Relaxed surfaces of MoSiGe (Pnma)

Miller indices refer to the conventional cell with roughly a = 6.2 Å, b = 3.4 Å, c = 8.4 Å. A slab's termination, or an adsorbate's site, needn't be the most stable one. Unless it was free, the lattice is the bulk crystal's, which may come from another functional.

A (102) slab (12 Ge, 12 Mo and 12 Si atoms), relaxed in RPBE:
36
Lattice="3.4471 0 0 0 15.1503 0 0 0 24.7835" pbc="T T F"
Ge 2.585 2.542 7.794
Si 0.862 13.994 7.754
Ge 2.585 6.433 8.053
Si 2.585 9.581 8.058
Mo 0.862 4.519 8.534
Mo 2.585 12.154 8.606
Mo 2.585 0.148 9.169
Mo 0.862 7.962 9.224
Si 0.862 10.488 9.572
Ge 0.862 2.063 9.91
Ge 0.862 13.472 10.172
Si 2.585 4.114 10.382
Si 0.862 5.842 10.761
Ge 2.585 7.86 11.255
Ge 2.585 11.552 11.345
Si 2.585 14.676 11.673
Mo 2.585 2.081 11.982
Mo 0.862 9.721 12.135
Mo 2.585 5.429 12.648
Mo 0.862 13.069 12.802
Si 0.862 0.474 13.11
Ge 0.862 3.598 13.438
Ge 0.862 7.291 13.528
Si 2.585 9.308 14.022
Si 0.862 11.036 14.401
Ge 2.585 1.678 14.611
Ge 2.585 13.087 14.874
Si 2.585 4.662 15.211
Mo 2.585 7.189 15.56
Mo 0.862 15.002 15.614
Mo 0.862 2.996 16.178
Mo 2.585 10.631 16.249
Si 0.862 5.57 16.726
Ge 0.862 8.717 16.731
Si 2.585 1.156 17.029
Ge 0.862 12.608 16.99

A (102) slab with H added as an adsorbate (24 Ge, 1 H, 24 Mo and 24 Si atoms), relaxed in RPBE with the first 36 atoms held:
73
Lattice="6.8943 0 0 0 15.1503 0 0 0 24.7835" pbc="T T F"
Ge 2.585 2.542 6.544
Ge 6.032 2.542 6.544
Si 0.862 13.994 6.504
Si 4.309 13.994 6.504
Ge 2.585 6.433 6.803
Ge 6.032 6.433 6.803
Si 2.585 9.581 6.808
Si 6.032 9.581 6.808
Mo 0.862 4.519 7.284
Mo 4.309 4.519 7.284
Mo 2.585 12.154 7.356
Mo 6.032 12.154 7.356
Mo 2.585 0.148 7.919
Mo 6.032 0.148 7.919
Mo 0.862 7.962 7.974
Mo 4.309 7.962 7.974
Si 0.862 10.488 8.322
Si 4.309 10.488 8.322
Ge 0.862 2.063 8.66
Ge 4.309 2.063 8.66
Ge 0.862 13.472 8.922
Ge 4.309 13.472 8.922
Si 2.585 4.114 9.132
Si 6.032 4.114 9.132
Si 0.862 5.842 9.511
Si 4.309 5.842 9.511
Ge 2.585 7.86 10.005
Ge 6.032 7.86 10.005
Ge 2.585 11.552 10.095
Ge 6.032 11.552 10.095
Si 2.585 14.676 10.423
Si 6.032 14.676 10.423
Mo 2.585 2.081 10.732
Mo 6.032 2.081 10.732
Mo 0.862 9.721 10.885
Mo 4.309 9.721 10.885
Mo 2.583 5.428 11.405
Mo 6.034 5.428 11.405
Mo 0.862 13.068 11.55
Mo 4.309 13.067 11.545
Si 0.862 0.47 11.86
Si 4.309 0.475 11.861
Ge 0.862 3.598 12.215
Ge 4.309 3.599 12.203
Ge 0.862 7.293 12.275
Ge 4.309 7.286 12.272
Si 2.586 9.313 12.767
Si 6.032 9.314 12.767
Si 0.862 11.038 13.147
Si 4.309 11.039 13.149
Ge 2.579 1.667 13.355
Ge 6.039 1.667 13.355
Ge 2.589 13.081 13.617
Ge 6.028 13.081 13.619
Si 2.574 4.673 14.01
Si 6.044 4.672 14.011
Mo 2.594 7.214 14.31
Mo 6.024 7.213 14.309
Mo 0.862 14.978 14.381
Mo 4.309 14.994 14.353
Mo 0.862 2.972 14.877
Mo 4.309 2.991 14.948
Mo 2.59 10.63 14.995
Mo 6.028 10.632 14.995
Si 0.862 5.631 15.519
Si 4.308 5.599 15.487
Ge 0.86 8.704 15.48
Ge 4.31 8.722 15.503
Ge 0.864 12.607 15.732
Ge 4.307 12.609 15.742
Si 2.582 1.152 15.772
Si 6.036 1.151 15.772
H 0.861 5.57 17.02

A (102) slab with H added as an adsorbate (24 Ge, 1 H, 24 Mo and 24 Si atoms), relaxed in RPBE with the first 36 atoms held:
73
Lattice="6.8943 0 0 0 15.1503 0 0 0 24.7835" pbc="T T F"
Ge 2.585 2.542 6.544
Ge 6.032 2.542 6.544
Si 0.862 13.994 6.504
Si 4.309 13.994 6.504
Ge 2.585 6.433 6.803
Ge 6.032 6.433 6.803
Si 2.585 9.581 6.808
Si 6.032 9.581 6.808
Mo 0.862 4.519 7.284
Mo 4.309 4.519 7.284
Mo 2.585 12.154 7.356
Mo 6.032 12.154 7.356
Mo 2.585 0.148 7.919
Mo 6.032 0.148 7.919
Mo 0.862 7.962 7.974
Mo 4.309 7.962 7.974
Si 0.862 10.488 8.322
Si 4.309 10.488 8.322
Ge 0.862 2.063 8.66
Ge 4.309 2.063 8.66
Ge 0.862 13.472 8.922
Ge 4.309 13.472 8.922
Si 2.585 4.114 9.132
Si 6.032 4.114 9.132
Si 0.862 5.842 9.511
Si 4.309 5.842 9.511
Ge 2.585 7.86 10.005
Ge 6.032 7.86 10.005
Ge 2.585 11.552 10.095
Ge 6.032 11.552 10.095
Si 2.585 14.676 10.423
Si 6.032 14.676 10.423
Mo 2.585 2.081 10.732
Mo 6.032 2.081 10.732
Mo 0.862 9.721 10.885
Mo 4.309 9.721 10.885
Mo 2.585 5.431 11.402
Mo 6.033 5.431 11.402
Mo 0.862 13.07 11.55
Mo 4.309 13.071 11.553
Si 0.862 0.471 11.858
Si 4.309 0.47 11.857
Ge 0.862 3.597 12.177
Ge 4.309 3.589 12.17
Ge 0.862 7.296 12.275
Ge 4.309 7.298 12.277
Si 2.586 9.318 12.775
Si 6.032 9.318 12.775
Si 0.862 11.041 13.154
Si 4.309 11.042 13.153
Ge 2.589 1.676 13.36
Ge 6.029 1.676 13.36
Ge 2.585 13.083 13.627
Ge 6.033 13.083 13.627
Si 2.605 4.645 13.939
Si 6.012 4.645 13.939
Mo 2.592 7.186 14.315
Mo 6.025 7.186 14.315
Mo 0.862 14.999 14.345
Mo 4.309 14.999 14.364
Mo 4.309 2.996 14.925
Mo 0.862 2.984 14.955
Mo 2.588 10.638 15
Mo 6.03 10.638 15
Si 0.862 5.658 15.375
Si 4.309 5.56 15.484
Ge 0.862 8.743 15.492
Ge 4.309 8.72 15.514
Ge 0.862 12.623 15.749
Si 2.581 1.144 15.77
Si 6.036 1.144 15.77
Ge 4.309 12.614 15.75
H 0.862 4.357 16.372

A (102) slab with N added as an adsorbate (24 Ge, 24 Mo, 1 N and 24 Si atoms), relaxed in RPBE with the first 36 atoms held:
73
Lattice="6.8943 0 0 0 15.1503 0 0 0 24.7835" pbc="T T F"
Ge 2.585 2.542 6.544
Ge 6.032 2.542 6.544
Si 0.862 13.994 6.504
Si 4.309 13.994 6.504
Ge 2.585 6.433 6.803
Ge 6.032 6.433 6.803
Si 2.585 9.581 6.808
Si 6.032 9.581 6.808
Mo 0.862 4.519 7.284
Mo 4.309 4.519 7.284
Mo 2.585 12.154 7.356
Mo 6.032 12.154 7.356
Mo 2.585 0.148 7.919
Mo 6.032 0.148 7.919
Mo 0.862 7.962 7.974
Mo 4.309 7.962 7.974
Si 0.862 10.488 8.322
Si 4.309 10.488 8.322
Ge 0.862 2.063 8.66
Ge 4.309 2.063 8.66
Ge 0.862 13.472 8.922
Ge 4.309 13.472 8.922
Si 2.585 4.114 9.132
Si 6.032 4.114 9.132
Si 0.862 5.842 9.511
Si 4.309 5.842 9.511
Ge 2.585 7.86 10.005
Ge 6.032 7.86 10.005
Ge 2.585 11.552 10.095
Ge 6.032 11.552 10.095
Si 2.585 14.676 10.423
Si 6.032 14.676 10.423
Mo 2.585 2.081 10.732
Mo 6.032 2.081 10.732
Mo 0.862 9.721 10.885
Mo 4.309 9.721 10.885
Mo 2.585 5.438 11.394
Mo 6.032 5.427 11.404
Mo 0.862 13.066 11.544
Mo 4.309 13.066 11.544
Si 0.856 0.477 11.861
Si 4.314 0.477 11.861
Ge 0.867 3.593 12.187
Ge 4.304 3.593 12.187
Ge 0.858 7.295 12.269
Ge 4.313 7.295 12.269
Si 2.585 9.308 12.766
Si 6.032 9.309 12.767
Si 0.863 11.031 13.148
Si 4.308 11.031 13.148
Ge 2.585 1.615 13.384
Ge 6.032 1.72 13.393
Ge 2.585 13.087 13.603
Ge 6.032 13.065 13.596
Si 2.585 4.711 13.922
Si 6.032 4.673 13.987
Mo 2.585 7.219 14.293
Mo 6.032 7.196 14.313
Mo 0.827 14.978 14.358
Mo 4.344 14.978 14.358
Mo 0.985 3.009 14.998
Mo 4.186 3.009 14.998
Mo 2.585 10.63 15.01
Mo 6.032 10.637 14.994
Si 0.871 5.594 15.473
Si 4.3 5.594 15.473
Ge 0.856 8.721 15.493
Ge 4.314 8.721 15.493
Ge 0.858 12.59 15.7
Ge 4.313 12.59 15.7
Si 6.032 1.136 15.788
Si 2.585 0.778 15.898
N 2.585 2.504 16.249

A (102) slab with N added as an adsorbate (24 Ge, 24 Mo, 1 N and 24 Si atoms), relaxed in RPBE with the first 36 atoms held:
73
Lattice="6.8943 0 0 0 15.1503 0 0 0 24.7835" pbc="T T F"
Ge 2.585 2.542 6.544
Ge 6.032 2.542 6.544
Si 0.862 13.994 6.504
Si 4.309 13.994 6.504
Ge 2.585 6.433 6.803
Ge 6.032 6.433 6.803
Si 2.585 9.581 6.808
Si 6.032 9.581 6.808
Mo 0.862 4.519 7.284
Mo 4.309 4.519 7.284
Mo 2.585 12.154 7.356
Mo 6.032 12.154 7.356
Mo 2.585 0.148 7.919
Mo 6.032 0.148 7.919
Mo 0.862 7.962 7.974
Mo 4.309 7.962 7.974
Si 0.862 10.488 8.322
Si 4.309 10.488 8.322
Ge 0.862 2.063 8.66
Ge 4.309 2.063 8.66
Ge 0.862 13.472 8.922
Ge 4.309 13.472 8.922
Si 2.585 4.114 9.132
Si 6.032 4.114 9.132
Si 0.862 5.842 9.511
Si 4.309 5.842 9.511
Ge 2.585 7.86 10.005
Ge 6.032 7.86 10.005
Ge 2.585 11.552 10.095
Ge 6.032 11.552 10.095
Si 2.585 14.676 10.423
Si 6.032 14.676 10.423
Mo 2.585 2.081 10.732
Mo 6.032 2.081 10.732
Mo 0.862 9.721 10.885
Mo 4.309 9.721 10.885
Mo 2.588 5.431 11.394
Mo 6.03 5.431 11.394
Mo 0.862 13.066 11.54
Mo 4.309 13.076 11.559
Si 0.862 0.475 11.857
Si 4.309 0.475 11.867
Ge 0.862 3.593 12.183
Ge 4.309 3.593 12.192
Ge 0.862 7.286 12.283
Ge 4.309 7.292 12.278
Si 2.585 9.309 12.77
Si 6.033 9.309 12.77
Si 0.862 11.039 13.143
Si 4.309 11.038 13.157
Ge 2.608 1.674 13.378
Ge 6.01 1.674 13.379
Ge 2.582 13.098 13.628
Ge 6.036 13.098 13.628
Si 2.588 4.674 13.962
Si 6.03 4.674 13.962
Mo 2.588 7.196 14.311
Mo 6.029 7.195 14.311
Mo 0.862 15.025 14.333
Mo 4.309 14.987 14.413
Mo 0.862 3.009 14.881
Mo 4.309 2.993 14.958
Mo 2.577 10.628 14.995
Mo 6.041 10.628 14.995
Si 0.862 5.556 15.483
Si 4.309 5.567 15.492
Ge 0.861 8.713 15.496
Ge 4.309 8.723 15.479
Ge 0.862 12.575 15.727
Ge 4.309 12.619 15.753
Si 2.592 1.193 15.905
Si 6.026 1.193 15.905
N 0.862 1.179 16.256

A (102) slab (24 Ge, 24 Mo and 24 Si atoms), relaxed in RPBE with the first 36 atoms held:
72
Lattice="6.8943 0 0 0 15.1503 0 0 0 24.7835" pbc="T T F"
Ge 2.585 2.542 6.544
Ge 6.032 2.542 6.544
Si 0.862 13.994 6.504
Si 4.309 13.994 6.504
Ge 2.585 6.433 6.803
Ge 6.032 6.433 6.803
Si 2.585 9.581 6.808
Si 6.032 9.581 6.808
Mo 0.862 4.519 7.284
Mo 4.309 4.519 7.284
Mo 2.585 12.154 7.356
Mo 6.032 12.154 7.356
Mo 2.585 0.148 7.919
Mo 6.032 0.148 7.919
Mo 0.862 7.962 7.974
Mo 4.309 7.962 7.974
Si 0.862 10.488 8.322
Si 4.309 10.488 8.322
Ge 0.862 2.063 8.66
Ge 4.309 2.063 8.66
Ge 0.862 13.472 8.922
Ge 4.309 13.472 8.922
Si 2.585 4.114 9.132
Si 6.032 4.114 9.132
Si 0.862 5.842 9.511
Si 4.309 5.842 9.511
Ge 2.585 7.86 10.005
Ge 6.032 7.86 10.005
Ge 2.585 11.552 10.095
Ge 6.032 11.552 10.095
Si 2.585 14.676 10.423
Si 6.032 14.676 10.423
Mo 2.585 2.081 10.732
Mo 6.032 2.081 10.732
Mo 0.862 9.721 10.885
Mo 4.309 9.721 10.885
Mo 2.585 5.429 11.397
Mo 6.032 5.429 11.398
Mo 0.862 13.07 11.551
Mo 4.309 13.07 11.551
Si 0.862 0.474 11.861
Si 4.309 0.474 11.861
Ge 0.862 3.598 12.188
Ge 4.309 3.598 12.188
Ge 0.862 7.291 12.28
Ge 4.309 7.291 12.28
Si 2.585 9.309 12.772
Si 6.032 9.309 12.772
Si 0.862 11.037 13.152
Si 4.309 11.037 13.152
Ge 2.585 1.678 13.361
Ge 6.032 1.678 13.361
Ge 2.585 13.087 13.622
Ge 6.032 13.088 13.622
Si 2.585 4.663 13.961
Si 6.032 4.663 13.961
Mo 2.585 7.189 14.311
Mo 6.032 7.189 14.311
Mo 0.862 15.003 14.364
Mo 4.309 15.003 14.364
Mo 0.861 2.996 14.928
Mo 4.309 2.996 14.928
Mo 2.585 10.633 15
Mo 6.032 10.634 14.999
Si 0.862 5.569 15.476
Si 4.309 5.569 15.476
Ge 0.861 8.719 15.484
Ge 4.31 8.719 15.484
Ge 0.862 12.61 15.739
Ge 4.309 12.61 15.739
Si 2.585 1.157 15.781
Si 6.032 1.157 15.782
